Relaxed structures from a DFT study of gaseous SiEt(NMe2)3; name: tris(dimethylamino)(ethyl)silane

They can include metastable forms and fragments. An ion may have rearranged or come apart. Learned potentials proposed many of the starting structures.

The neutral form of SiEt(NMe2)3 (8 C, 23 H, 3 N and 1 Si atoms, singlet), relaxed in ωB97X-D3(BJ):
35
pbc="F F F"
Si -0.113 -0.193 -0.103
C -2.932 -0.025 -0.303
C -1.736 -0.88 -0.744
H -3.891 -0.446 -0.646
H -2.978 0.052 0.795
H -2.86 1.003 -0.693
H -1.735 -1.001 -1.84
H -1.835 -1.9 -0.331
C 2.472 -1.119 0.06
N 1.122 -1.361 -0.413
C 1.074 -2.302 -1.511
H 3.124 -0.693 -0.729
H 2.461 -0.418 0.907
H 2.943 -2.058 0.407
H 0.037 -2.492 -1.82
H 1.514 -3.273 -1.215
H 1.633 -1.946 -2.4
C 1.214 2.218 -0.341
N 0.12 1.378 -0.789
C -0.321 1.715 -2.126
H 1.531 1.929 0.671
H 0.909 3.282 -0.309
H 2.097 2.148 -1.007
H -1.159 1.076 -2.438
H -0.669 2.765 -2.172
H 0.486 1.604 -2.879
C 0.134 -1.029 2.535
N -0.1 0.055 1.602
C -0.669 1.229 2.233
H 0.542 -1.903 2.009
H 0.856 -0.732 3.32
H -0.798 -1.339 3.048
H -0.897 1.996 1.48
H -1.607 0.991 2.772
H 0.03 1.666 2.972

The cation of SiEt(NMe2)3 (8 C, 23 H, 3 N and 1 Si atoms, charge +1, doublet), relaxed in ωB97X-D3(BJ):
35
pbc="F F F"
Si -0.343 0 -0.08
C -2.279 -1.978 -0.329
C -1.78 -0.691 -1.013
H -3.174 -2.372 -0.831
H -1.515 -2.772 -0.345
H -2.544 -1.795 0.723
H -2.571 0.079 -0.989
H -1.569 -0.874 -2.077
C 1.327 -1.788 -1.439
N 1.094 -0.977 -0.256
C 2.282 -0.737 0.545
H 1.777 -2.75 -1.142
H 0.389 -1.99 -1.969
H 2.031 -1.289 -2.13
H 2.042 -0.12 1.419
H 3.065 -0.233 -0.052
H 2.694 -1.699 0.891
C 1.26 2.309 -0.217
N 0.332 1.423 -0.893
C 0.326 1.544 -2.339
H 1.198 2.173 0.868
H 1.013 3.354 -0.468
H 2.296 2.122 -0.555
H -0.43 0.888 -2.786
H 0.101 2.587 -2.619
H 1.319 1.294 -2.756
C -0.436 -0.606 2.616
N -0.582 0.376 1.546
C -1.375 1.544 1.917
H 0.095 -1.499 2.256
H 0.135 -0.182 3.46
H -1.419 -0.932 2.999
H -1.477 2.233 1.063
H -2.39 1.259 2.244
H -0.893 2.098 2.741
